Relaxed point defects in BePo (F-43m)

Each is one defect in a periodic cell, named by the atoms that it adds and removes. Nearby atoms may have rearranged, and its site needn't be the most stable one. Unless it was free, the lattice is the bulk crystal's, which may come from another functional.

One interstitial H atom (Be27HPo27, charge +1), loosely relaxed in r2SCAN+rVV10:
55
Lattice="-8.7708 0 8.7708 0 8.7708 8.7708 -8.7708 8.7708 0" pbc="T T T"
Be -2.947 2.952 0.015
Be -5.857 5.852 0.012
Be -2.938 0.018 2.92
Be -5.847 2.936 2.921
Be -0.077 3.003 2.942
Be -8.761 5.853 2.913
Be -5.749 8.669 3.024
Po -4.392 4.418 4.375
Po -7.325 7.348 4.388
Po -10.245 10.261 4.375
Be -5.852 0.019 5.831
Be -8.756 2.949 5.822
Be -2.933 2.943 5.837
Be -11.699 5.875 5.843
Be -5.836 5.874 5.83
Be -8.779 8.815 5.849
Be -8.773 14.593 5.837
Be -2.868 8.687 5.9
Be -5.864 11.724 5.877
Po -7.329 4.449 7.274
Po -4.387 7.315 7.326
Po -10.245 7.357 7.295
Po -13.166 10.259 7.295
Po -7.31 10.258 7.31
Po -10.236 13.164 7.303
Be -5.83 3 8.691
Be -8.816 17.395 8.722
Be -8.784 5.892 8.757
Be -11.692 8.814 8.762
Be -5.851 8.786 8.771
Be -8.771 11.707 8.77
Be -11.703 14.592 8.767
Po -16.223 10.37 10.09
Po -10.265 4.45 10.214
Po -13.156 7.35 10.217
Po -7.317 7.338 10.225
Po -10.231 10.258 10.229
Po -4.391 10.256 10.225
Po -13.173 13.163 10.24
Po -7.31 13.176 10.232
Po -10.261 16.07 10.241
H -14.843 10.101 11.472
Be -11.713 5.876 11.702
Be -5.856 5.87 11.683
Be -8.772 8.787 11.689
Be -11.665 11.722 11.677
Po -7.315 10.257 13.147
Po -16.071 13.166 13.138
Po -13.165 16.102 13.148
Po -10.215 7.312 13.151
Po -13.068 10.288 13.245
Po -10.229 13.194 13.156
Po -16.068 16.067 16.049
Po -10.21 10.281 16.105
Po -13.157 13.195 16.083

One interstitial H atom (Be27HPo27, charge -1), loosely relaxed in r2SCAN+rVV10:
55
Lattice="-8.7708 0 8.7708 0 8.7708 8.7708 -8.7708 8.7708 0" pbc="T T T"
Be -5.87 5.882 0.025
Be -2.895 0.106 2.904
Be -5.854 2.948 2.947
Be -8.775 5.879 2.931
Be -2.934 5.865 2.935
Be -5.858 8.785 2.948
Po -4.398 4.423 4.409
Po -7.335 7.348 4.414
Po -10.213 10.284 4.411
Be -5.892 0.1 5.901
Be -2.938 2.941 5.864
Be -8.791 2.984 5.864
Be -5.867 5.867 5.872
Be -0.022 5.876 5.877
Be -8.846 8.732 5.934
Be -2.943 8.788 5.855
Be -5.941 11.621 5.943
Po -10.329 7.24 7.243
Po -7.343 4.451 7.34
Po -4.404 7.348 7.333
Po -10.241 13.184 7.331
Po -7.356 10.174 7.373
Po -13.165 10.284 7.358
Be -11.644 8.731 8.724
Be -8.786 0.055 8.788
Be -11.7 2.984 8.786
Be -5.863 2.983 8.787
Be -2.927 5.874 8.778
Be -8.774 6.036 8.792
Be -8.783 11.679 8.792
Be -5.913 8.725 8.86
Po -10.224 4.46 10.23
Po -13.163 7.351 10.241
Po -10.203 10.171 10.214
Po -4.405 10.288 10.22
Po -13.087 13.138 10.231
Po -7.324 13.186 10.244
Po -10.243 16.131 10.244
Po -16.084 10.285 10.254
Po -7.224 7.234 10.356
Be -11.628 11.617 11.635
Be -8.785 2.978 11.705
Be -8.715 8.729 11.663
Be -14.044 14.182 12.302
Po -10.238 13.15 13.091
H -13.192 13.385 13.141
Po -10.238 7.342 13.166
Po -13.174 10.262 13.172
Po -7.347 10.287 13.171
Po -13.154 16.33 13.181
Po -16.12 13.14 13.251
Be -12.347 14.143 14.001
Po -10.255 10.287 16.085
Po -13.253 13.142 16.114
Po -16.099 16.136 16.101

One interstitial H atom (Be27HPo27, atomic moments summing to 0.6 μB), loosely relaxed in r2SCAN+rVV10:
55
Lattice="-8.7708 0 8.7708 0 8.7708 8.7708 -8.7708 8.7708 0" pbc="T T T"
Be -2.911 0.03 2.93
Be -5.832 2.946 2.938
Be -8.753 5.87 2.928
Be -5.63 8.569 3.137
Po -4.37 4.414 4.4
Po -7.303 7.302 4.433
Po -10.215 10.266 4.394
Be -8.774 2.957 5.835
Be -11.695 5.876 5.847
Be -5.84 0.03 5.86
Be -5.834 5.866 5.854
Be -8.75 8.793 5.858
Be -11.679 11.709 5.864
Po -7.316 4.461 7.273
Po -4.375 7.339 7.315
Po -10.234 7.353 7.306
Po -13.148 10.265 7.328
Po -7.299 10.263 7.32
Po -10.221 13.191 7.321
Be -5.83 3.025 8.708
Be -11.705 2.957 8.767
Be -14.612 5.87 8.789
Be -8.771 5.887 8.769
Be -2.91 5.875 8.784
Be -11.683 8.792 8.792
Be -5.833 8.79 8.778
Be -8.761 11.716 8.781
Po -16.394 10.604 9.92
Po -10.267 4.46 10.225
Po -13.105 7.299 10.239
Po -7.305 7.345 10.236
Po -10.221 10.263 10.243
Po -4.376 10.269 10.238
Po -13.151 13.194 10.239
Po -7.298 13.185 10.244
Po -10.216 16.123 10.24
H -15.197 9.309 11.096
Be -8.834 3.026 11.713
Be -11.685 5.864 11.708
Be -5.842 5.876 11.699
Be -8.762 8.79 11.708
Be -11.69 11.706 11.695
Po -10.238 13.198 13.146
Po -10.225 7.339 13.167
Po -13.119 10.271 13.193
Po -7.303 10.269 13.165
Po -16.074 13.195 13.161
Po -13.154 16.124 13.158
Be -8.757 5.875 14.632
Be -11.69 8.788 14.622
Be -14.617 11.706 14.622
Po -10.272 10.278 16.038
Po -13.166 13.198 16.074
Po -16.072 16.123 16.096
Be -8.831 8.794 17.48
